Relaxed structures from a DFT study of interstitial Na in Ta2O5 (C2/c)

They can include metastable forms and reference structures, such as a clean host or a free molecule. Learned potentials proposed many of the starting structures, and made any amorphous part.

A periodic cell (NaO50Ta20, charge +1), relaxed in r2SCAN:
71
Lattice="6.4114 -7.3006 0.0282 -7.7548 -2.4335 5.341 -5.068 -7.3006 -5.3974" pbc="T T T"
Ta -0.762 -13.381 -4.174
O -5.421 -6.831 -4.087
Ta -3.688 -10.989 -4.011
Ta -3.661 -6.105 -3.984
O -1.78 -14.926 -3.39
O -1.817 -10.068 -3.42
O -4.33 -9.472 -2.891
O 2.066 -11.909 -2.837
O -0.788 -12.426 -2.601
O -7.205 -9.989 -2.595
O -0.787 -7.56 -2.544
O -3.331 -11.808 -2.059
O 3.111 -9.382 -2.01
O -3.303 -6.95 -2.038
Ta -1.521 -10.923 -1.55
Ta -7.847 -8.494 -1.461
Ta -1.459 -6.055 -1.451
O -6.092 -12.62 -1.374
O -6.08 -7.788 -1.374
O 0.315 -5.339 -1.371
Ta -4.332 -13.345 -1.266
Ta 2.123 -10.924 -1.291
O 0.287 -10.299 -1.269
Ta -4.304 -8.511 -1.331
Ta 2.087 -6.053 -1.278
O -2.491 -14.268 -0.718
O -8.868 -11.801 -0.712
O -2.464 -9.363 -0.726
O 3.95 -6.941 -0.702
O -2.498 -4.498 -0.728
O -4.999 -14.875 -0.189
O -4.977 -10.014 -0.205
O 1.444 -7.56 -0.185
O -4.958 -5.13 -0.109
O 1.411 -2.69 -0.149
O -1.586 -11.929 0.025
O -7.848 -14.309 0.1
O -7.86 -9.451 0.116
O -1.49 -6.98 0.133
O -1.491 -2.156 0.106
O -10.376 -10.074 0.639
O -3.973 -7.679 0.649
O -4.001 -12.525 0.661
O 2.439 -5.21 0.665
O -4.033 -2.766 0.674
Na 0.043 -11.037 0.957
Ta -8.519 -10.955 1.222
Ta -2.143 -8.487 1.243
Ta -8.576 -6.134 1.191
Ta -2.162 -3.651 1.233
O -6.757 -11.671 1.334
O -6.764 -6.754 1.288
O -0.392 -4.373 1.294
Ta -4.983 -10.942 1.379
O -0.332 -9.07 1.375
Ta 1.493 -8.409 1.446
Ta -4.939 -6.183 1.422
O -9.579 -7.645 1.946
O -3.128 -10.069 1.956
O -3.138 -5.212 1.982
O -5.645 -9.435 2.48
O 0.764 -6.952 2.524
O -5.597 -4.666 2.609
O -8.529 -5.099 2.722
O -2.14 -7.541 2.816
O -4.642 -2.07 3.336
O -4.618 -6.96 3.353
Ta -2.79 -10.921 3.91
Ta -2.788 -6.03 3.931
O -1.006 -10.23 3.981
Ta -5.632 -3.604 4.128

A periodic cell (NaO50Ta20, charge +1), relaxed in r2SCAN:
71
Lattice="6.4114 -7.3006 0.0282 -7.7548 -2.4335 5.341 -5.068 -7.3006 -5.3974" pbc="T T T"
Ta -0.808 -13.483 -4.143
O -5.397 -6.77 -4.066
Ta -3.612 -10.98 -3.975
Ta -3.57 -6.204 -3.928
O -1.804 -14.983 -3.375
O -1.758 -10.1 -3.405
O -4.278 -9.474 -2.873
O 2.213 -12.003 -2.693
O -0.738 -12.416 -2.633
O -7.177 -10.029 -2.551
O -0.77 -7.573 -2.537
O -3.27 -11.853 -2.021
O 3.139 -9.406 -1.988
O -3.248 -6.998 -2.001
Ta -7.851 -8.519 -1.462
Ta -1.424 -10.956 -1.446
O 0.368 -10.27 -1.39
O -6.074 -7.806 -1.389
Ta -1.42 -6.066 -1.418
Ta -4.283 -13.386 -1.291
O -6.111 -12.75 -1.279
Ta -4.301 -8.52 -1.294
O 0.342 -5.354 -1.328
Ta 2.152 -10.936 -1.178
Ta 2.101 -6.082 -1.228
O -2.482 -14.267 -0.71
O -8.854 -11.832 -0.737
O -2.436 -9.413 -0.719
O 3.937 -7.013 -0.676
O -2.425 -4.533 -0.658
O -4.944 -10.026 -0.198
O -4.977 -5.157 -0.158
O 1.457 -2.747 -0.16
O -4.957 -14.871 -0.079
O 1.431 -7.608 -0.138
O -7.994 -14.421 -0.021
O -1.454 -11.93 0.114
O -7.881 -9.441 0.123
O -1.414 -7.045 0.143
O -1.423 -2.183 0.163
O -10.366 -10.137 0.633
O -3.949 -7.678 0.65
O -3.996 -12.529 0.689
O 2.43 -5.263 0.706
O -3.942 -2.803 0.691
Na -6.488 -13.541 1.062
Ta -8.537 -10.945 1.228
Ta -2.089 -8.552 1.214
Ta -8.545 -6.122 1.217
O -6.724 -11.533 1.343
O -0.334 -9.304 1.321
O -6.778 -6.849 1.278
Ta -2.08 -3.689 1.273
Ta -4.896 -10.887 1.424
Ta 1.418 -8.569 1.435
Ta -5.009 -6.16 1.376
O -0.319 -4.407 1.386
O -3.106 -10.093 1.992
O -9.519 -7.682 1.964
O -3.137 -5.234 1.962
O -5.629 -9.433 2.515
O -5.65 -4.641 2.495
O 0.741 -7.078 2.562
O -2.103 -7.589 2.779
O -8.522 -5.159 2.788
O -4.656 -6.98 3.316
O -4.627 -2.116 3.35
Ta -2.841 -6.084 3.83
Ta -2.762 -10.972 3.949
O -0.994 -10.257 4.034
Ta -5.631 -3.678 4.053

A periodic cell (NaO120Ta48, charge +1), relaxed in r2SCAN:
169
Lattice="-12.8228 0 -0.0563 -3.7247 7.3006 -10.7666 -3.7247 -7.3006 -10.7666" pbc="T T T"
O -17.804 -0.345 -20.892
O -7.771 0.456 -20.187
O -10.573 -0.347 -19.542
O -13.084 0.284 -19.018
O -15.97 -0.272 -18.734
O -12.073 -2.064 -18.167
O -18.484 0.347 -18.201
Ta -10.233 -1.193 -17.588
Ta -16.637 1.219 -17.612
O -8.461 -0.474 -17.492
O -14.866 1.944 -17.534
Ta -6.691 -1.186 -17.405
Ta -13.095 1.222 -17.43
O -17.678 -2.071 -16.876
O -17.654 2.775 -16.893
O -11.253 0.344 -16.848
O -7.355 -2.698 -16.292
O -13.782 -0.279 -16.344
O -7.345 2.165 -16.306
O -10.233 -2.167 -16.026
O -16.649 0.271 -16.038
O -10.21 2.698 -16.017
O -12.753 -2.772 -15.489
O -6.344 -0.34 -15.456
O -12.742 2.084 -15.493
Ta -10.895 -3.683 -14.925
O -15.57 -1.951 -14.853
Ta -17.344 -1.228 -14.927
Ta -10.9 1.213 -14.916
Ta -17.308 3.629 -14.946
O -9.126 -4.391 -14.823
Ta -13.809 -1.241 -14.772
O -9.131 0.49 -14.797
O -15.537 2.914 -14.847
Ta -7.349 -3.685 -14.738
Ta -7.358 1.216 -14.731
Ta -13.765 3.623 -14.742
O -11.941 -0.347 -14.196
O -11.912 4.52 -14.172
O -5.529 -2.779 -14.137
O -5.51 2.089 -14.144
O -14.439 0.272 -13.651
O -14.446 -4.607 -13.647
O -8.041 -2.183 -13.607
O -8.014 2.722 -13.623
O -14.428 5.133 -13.637
O -17.322 -5.138 -13.373
O -10.914 -2.708 -13.365
O -17.336 -0.267 -13.356
O -17.305 4.605 -13.384
O -10.91 2.159 -13.335
O -7.01 -4.528 -12.779
O -13.458 -2.095 -12.841
O -7.025 0.349 -12.775
O -13.416 2.783 -12.805
O -6.986 5.228 -12.794
Ta -11.646 -1.191 -12.322
Ta -11.567 -6.072 -12.23
Ta -5.176 -3.648 -12.197
O -16.228 -2.931 -12.165
Ta -5.166 1.252 -12.195
O -16.213 1.941 -12.156
Ta -11.568 3.686 -12.235
Ta -5.144 6.115 -12.217
Ta -8.018 -6.09 -12.064
O -9.789 -5.364 -12.134
Ta -14.461 -3.65 -12.071
Ta -7.995 -1.209 -12.059
Ta -14.434 1.238 -12.077
Ta -8.01 3.702 -12.061
O -9.792 4.391 -12.145
Ta -14.424 6.108 -12.076
O -9.833 -0.58 -12.044
O -12.616 -4.542 -11.502
O -6.198 -2.085 -11.458
O -12.59 0.367 -11.497
O -6.174 2.801 -11.467
O -12.587 5.227 -11.493
O -15.119 -5.154 -10.961
O -15.096 -0.269 -10.964
O -15.103 4.613 -10.954
O -8.675 2.196 -10.95
O -8.686 7.02 -10.938
O -8.661 -2.711 -10.846
O -11.705 -2.202 -10.752
O -11.573 -7.021 -10.65
O -11.596 2.749 -10.653
O -5.171 -4.609 -10.627
O -5.21 0.28 -10.627
O -5.146 5.155 -10.637
O -7.661 -5.265 -10.098
O -14.125 -2.804 -10.127
O -7.746 -0.339 -10.065
O -14.1 2.104 -10.125
O -7.665 4.536 -10.101
Na -10.066 -1.305 -9.811
Ta -12.282 -3.712 -9.564
Ta -5.809 -6.128 -9.509
O -10.466 -4.327 -9.462
Ta -5.852 -1.226 -9.507
Ta -12.286 1.265 -9.536
Ta -5.813 3.672 -9.526
Ta -12.241 6.069 -9.544
Ta -15.106 -6.118 -9.388
O -4.071 -1.916 -9.425
Ta -15.107 -1.234 -9.394
O -10.464 0.674 -9.399
O -4.055 2.934 -9.424
Ta -15.11 3.66 -9.381
O -10.466 5.363 -9.449
Ta -8.691 6.07 -9.358
Ta -8.633 -3.775 -9.319
Ta -8.633 1.325 -9.336
O -13.266 -5.231 -8.803
O -6.826 -2.802 -8.766
O -13.246 -0.333 -8.823
O -6.831 2.114 -8.77
O -13.27 4.536 -8.799
O -2.945 -4.605 -8.224
O -2.938 0.274 -8.224
O -9.345 2.788 -8.243
O -2.964 5.151 -8.211
O -9.284 -2.251 -8.13
O -12.231 -2.674 -8.037
O -12.273 2.195 -7.952
O -5.816 -5.145 -7.949
O -5.849 -0.264 -7.938
O -5.83 4.614 -7.946
O -14.74 -2.089 -7.454
O -8.311 -4.556 -7.394
O -8.348 0.363 -7.4
O -14.766 2.798 -7.435
Ta -12.905 -1.194 -6.872
Ta -6.47 -3.635 -6.823
O -11.111 -0.517 -6.801
Ta -6.503 1.235 -6.807
Ta -12.931 3.697 -6.842
Ta -2.93 -3.636 -6.657
O -4.706 -2.923 -6.737
Ta -2.947 1.24 -6.656
O -4.725 1.938 -6.735
O -11.151 4.4 -6.748
Ta -9.327 -1.19 -6.611
Ta -9.377 3.706 -6.645
O -7.486 -2.096 -6.066
O -13.919 0.351 -6.132
O -7.525 2.786 -6.091
O -10.029 2.167 -5.562
O -10.028 -2.698 -5.53
O -3.608 -0.273 -5.548
O -12.906 -2.177 -5.315
O -12.925 2.719 -5.28
O -6.498 0.271 -5.242
O -2.592 -2.782 -4.711
O -9.001 -0.35 -4.711
O -2.606 2.083 -4.704
Ta -13.578 1.202 -4.183
O -5.379 -1.952 -4.051
Ta -7.149 -1.247 -4.128
O -11.806 0.489 -4.098
Ta -3.604 -1.237 -3.982
Ta -10.033 1.204 -3.988
O -1.773 -0.344 -3.393
O -8.195 2.083 -3.41
O -4.289 0.266 -2.87
O -7.165 -0.276 -2.562
O -9.682 0.345 -2.049
O -12.473 -0.477 -1.41
O -2.444 0.344 -0.704

A periodic cell (NaO50Ta20, charge +1), relaxed in HSE06:
71
Lattice="6.4114 -7.3006 0.0282 -7.7548 -2.4335 5.341 -5.068 -7.3006 -5.3974" pbc="T T T"
Ta -0.766 -13.374 -4.178
O -5.421 -6.798 -4.088
Ta -3.688 -10.984 -4.007
Ta -3.658 -6.098 -3.98
O -1.785 -14.918 -3.385
O -1.814 -10.063 -3.408
O -4.314 -9.479 -2.871
O 2.081 -11.915 -2.82
O -0.801 -12.42 -2.619
O -7.22 -9.982 -2.614
O -0.801 -7.555 -2.564
O -3.328 -11.813 -2.067
O 3.11 -9.391 -2.016
O -3.305 -6.957 -2.045
Ta -1.52 -10.931 -1.548
Ta -7.853 -8.503 -1.465
Ta -1.463 -6.062 -1.457
O -6.091 -12.654 -1.372
O -6.081 -7.823 -1.374
O 0.315 -5.373 -1.373
Ta -4.326 -13.349 -1.26
Ta 2.127 -10.929 -1.288
O 0.29 -10.33 -1.273
Ta -4.299 -8.517 -1.325
Ta 2.09 -6.059 -1.274
O -2.488 -14.276 -0.709
O -8.868 -11.808 -0.705
O -2.462 -9.371 -0.719
O 3.95 -6.949 -0.694
O -2.499 -4.504 -0.724
O -4.984 -14.869 -0.17
O -4.962 -10.007 -0.186
O 1.455 -7.552 -0.166
O -4.944 -5.122 -0.09
O 1.425 -2.683 -0.13
O -1.595 -11.934 0.013
O -7.864 -14.314 0.08
O -7.874 -9.458 0.098
O -1.506 -6.988 0.113
O -1.504 -2.162 0.087
O -10.378 -10.068 0.63
O -3.974 -7.667 0.646
O -4 -12.518 0.656
O 2.436 -5.202 0.657
O -4.033 -2.758 0.666
Na 0.04 -11.034 0.959
Ta -8.52 -10.952 1.217
Ta -2.146 -8.483 1.24
Ta -8.575 -6.125 1.188
Ta -2.167 -3.646 1.229
O -6.756 -11.639 1.333
O -6.763 -6.718 1.288
O -0.393 -4.342 1.294
Ta -4.978 -10.937 1.383
O -0.335 -9.048 1.372
Ta 1.493 -8.407 1.45
Ta -4.939 -6.172 1.425
O -3.127 -10.059 1.964
O -9.575 -7.636 1.95
O -3.138 -5.205 1.987
O -5.632 -9.444 2.498
O 0.778 -6.961 2.545
O -5.585 -4.669 2.623
O -8.545 -5.091 2.704
O -2.154 -7.532 2.796
O -4.62 -6.968 3.343
O -4.643 -2.077 3.333
Ta -2.793 -10.926 3.906
Ta -2.791 -6.035 3.927
O -1.007 -10.262 3.983
Ta -5.63 -3.61 4.127

A periodic cell (NaO50Ta20, net moment 1 μB), relaxed in HSE06:
71
Lattice="6.4114 -7.3006 0.0282 -7.7548 -2.4335 5.341 -5.068 -7.3006 -5.3974" pbc="T T T"
Ta -0.767 -13.379 -4.179
O -5.418 -6.794 -4.093
Ta -3.695 -10.994 -4
Ta -3.661 -6.085 -3.973
O -1.769 -14.905 -3.375
O -1.808 -10.058 -3.408
O -4.32 -9.479 -2.869
O 2.095 -11.917 -2.812
O -0.789 -12.415 -2.618
O -7.217 -9.983 -2.611
O -0.802 -7.556 -2.569
O -3.321 -11.805 -2.063
O 3.115 -9.393 -2.011
O -3.304 -6.963 -2.044
Ta -1.515 -10.929 -1.557
Ta -7.85 -8.499 -1.474
Ta -1.466 -6.064 -1.456
O -6.092 -12.658 -1.375
O -6.081 -7.815 -1.375
O 0.314 -5.378 -1.37
Ta -4.323 -13.353 -1.262
Ta 2.129 -10.921 -1.266
O 0.295 -10.314 -1.272
Ta -4.299 -8.516 -1.322
Ta 2.083 -6.07 -1.267
O -2.488 -14.278 -0.705
O -8.867 -11.807 -0.706
O -2.471 -9.369 -0.726
O 3.952 -6.948 -0.692
O -2.493 -4.514 -0.729
O -4.985 -14.86 -0.169
O -4.962 -10.011 -0.186
O 1.451 -7.571 -0.185
O -4.958 -5.126 -0.086
O 1.432 -2.682 -0.121
O -1.582 -11.924 0.014
O -7.878 -14.311 0.08
O -7.867 -9.458 0.091
O -1.512 -6.991 0.112
O -1.486 -2.162 0.082
O -10.373 -10.059 0.63
O -3.99 -7.668 0.638
O -3.99 -2.782 0.642
O -3.996 -12.511 0.669
O 2.428 -5.209 0.666
Na 0.051 -11.002 0.967
Ta -8.521 -10.951 1.208
Ta -2.147 -8.497 1.231
Ta -8.583 -6.121 1.186
Ta -2.185 -3.641 1.223
O -6.758 -11.642 1.332
O -6.773 -6.72 1.289
O -0.391 -4.343 1.28
Ta -4.975 -10.939 1.389
O -0.358 -9.025 1.387
Ta -4.943 -6.181 1.431
Ta 1.496 -8.396 1.459
O -9.567 -7.636 1.948
O -3.14 -10.067 1.965
O -3.154 -5.204 1.982
O -5.641 -9.447 2.498
O 0.779 -6.956 2.544
O -5.598 -4.662 2.624
O -8.54 -5.093 2.709
O -2.168 -7.538 2.803
O -4.638 -2.079 3.328
O -4.637 -6.972 3.35
Ta -2.79 -10.923 3.906
Ta -2.787 -6.049 3.912
O -1.001 -10.261 3.991
Ta -5.624 -3.612 4.138

A periodic cell (NaO50Ta20, charge +1), relaxed in DD-RSH-CAM:
71
Lattice="6.4114 -7.3006 0.0282 -7.7548 -2.4335 5.341 -5.068 -7.3006 -5.3974" pbc="T T T"
Ta -0.772 -13.373 -4.183
O -5.421 -6.762 -4.089
Ta -3.679 -10.978 -3.996
Ta -3.652 -6.095 -3.974
O -1.794 -14.912 -3.382
O -1.807 -10.055 -3.397
O 2.098 -11.923 -2.802
O -4.297 -9.488 -2.849
O -0.816 -12.412 -2.636
O -7.236 -9.972 -2.635
O -0.818 -7.544 -2.587
O -3.323 -11.824 -2.07
O -3.305 -6.965 -2.052
O 3.109 -9.401 -2.022
Ta -1.52 -10.935 -1.554
Ta -7.859 -8.506 -1.473
Ta -1.466 -6.068 -1.466
O -6.091 -12.689 -1.37
O -6.083 -7.858 -1.376
O 0.314 -5.405 -1.372
Ta -4.322 -13.354 -1.253
Ta 2.132 -10.934 -1.281
O 0.29 -10.358 -1.274
Ta -4.296 -8.52 -1.317
Ta 2.094 -6.062 -1.266
O -2.483 -14.279 -0.701
O -8.869 -11.817 -0.704
O -2.463 -9.382 -0.712
O 3.949 -6.957 -0.686
O -2.501 -4.514 -0.717
O -4.947 -9.998 -0.165
O -4.967 -14.857 -0.15
O 1.467 -7.54 -0.144
O -4.936 -5.105 -0.07
O 1.444 -2.675 -0.11
O -1.587 -11.931 0.01
O -7.884 -14.326 0.06
O -7.89 -9.468 0.076
O -1.516 -7.002 0.092
O -1.518 -2.172 0.069
O -3.994 -12.506 0.647
O -10.38 -10.059 0.62
O -3.972 -7.656 0.641
O 2.433 -5.192 0.65
O -4.032 -2.75 0.661
Na 0.034 -11.028 0.965
Ta -8.527 -10.949 1.207
Ta -2.146 -8.481 1.231
Ta -8.576 -6.119 1.183
Ta -2.168 -3.642 1.221
O -6.757 -11.606 1.327
O -6.76 -6.685 1.29
O -0.389 -4.31 1.296
Ta -4.975 -10.933 1.393
O -0.336 -9.052 1.363
Ta -4.934 -6.166 1.43
Ta 1.492 -8.407 1.456
O -3.128 -10.049 1.973
O -9.573 -7.625 1.957
O -3.138 -5.195 1.995
O -5.618 -9.456 2.521
O 0.787 -6.98 2.568
O -5.581 -4.659 2.62
O -8.561 -5.082 2.689
O -2.167 -7.523 2.774
O -4.626 -6.971 3.334
O -4.645 -2.086 3.328
Ta -2.797 -10.93 3.902
Ta -2.794 -6.042 3.918
O -1.008 -10.293 3.984
Ta -5.63 -3.616 4.133

A periodic cell (NaO50Ta20, net moment 1 μB), relaxed in DD-RSH-CAM:
71
Lattice="6.4114 -7.3006 0.0282 -7.7548 -2.4335 5.341 -5.068 -7.3006 -5.3974" pbc="T T T"
Ta -0.773 -13.379 -4.177
O -5.415 -6.757 -4.089
Ta -3.687 -10.985 -3.995
Ta -3.654 -6.08 -3.967
O -1.761 -14.89 -3.36
O -1.804 -10.047 -3.397
O -4.304 -9.487 -2.852
O 2.112 -11.927 -2.791
O -0.802 -12.4 -2.633
O -7.234 -9.975 -2.632
O -0.816 -7.546 -2.593
O -3.317 -11.811 -2.071
O -3.303 -6.973 -2.053
O 3.114 -9.402 -2.02
Ta -1.515 -10.933 -1.556
Ta -7.856 -8.5 -1.485
Ta -1.466 -6.073 -1.463
O -6.098 -12.688 -1.373
O -6.082 -7.851 -1.375
O 0.313 -5.41 -1.368
Ta -4.321 -13.356 -1.26
Ta 2.135 -10.925 -1.257
O 0.297 -10.344 -1.271
Ta -4.295 -8.52 -1.316
Ta 2.086 -6.081 -1.257
O -2.482 -14.279 -0.696
O -8.871 -11.814 -0.704
O -2.474 -9.379 -0.72
O 3.957 -6.957 -0.682
O -2.49 -4.528 -0.724
O -4.948 -10.001 -0.168
O 1.469 -7.567 -0.175
O -4.967 -14.848 -0.146
O -4.952 -5.117 -0.071
O 1.449 -2.673 -0.106
O -1.578 -11.922 0.011
O -7.895 -14.321 0.064
O -7.884 -9.467 0.068
O -1.524 -7.004 0.09
O -1.495 -2.172 0.067
O -10.377 -10.051 0.621
O -3.995 -7.653 0.629
O -3.973 -2.797 0.622
O -3.989 -12.499 0.663
O 2.427 -5.2 0.659
Na 0.051 -10.995 0.968
Ta -8.525 -10.946 1.196
Ta -2.151 -8.497 1.226
Ta -8.583 -6.112 1.182
Ta -2.189 -3.639 1.216
O -6.758 -11.608 1.328
O -6.772 -6.689 1.292
O -0.386 -4.309 1.282
Ta -4.971 -10.934 1.394
O -0.382 -9.022 1.38
Ta -4.941 -6.172 1.434
Ta 1.49 -8.399 1.465
O -3.145 -10.061 1.98
O -9.563 -7.625 1.954
O -3.152 -5.199 1.99
O -5.625 -9.456 2.516
O 0.778 -6.966 2.572
O -5.59 -4.654 2.623
O -8.553 -5.084 2.695
O -2.187 -7.529 2.786
O -4.644 -6.977 3.34
O -4.643 -2.085 3.329
Ta -2.794 -10.93 3.902
Ta -2.792 -6.058 3.91
O -1.004 -10.291 3.993
Ta -5.623 -3.616 4.136
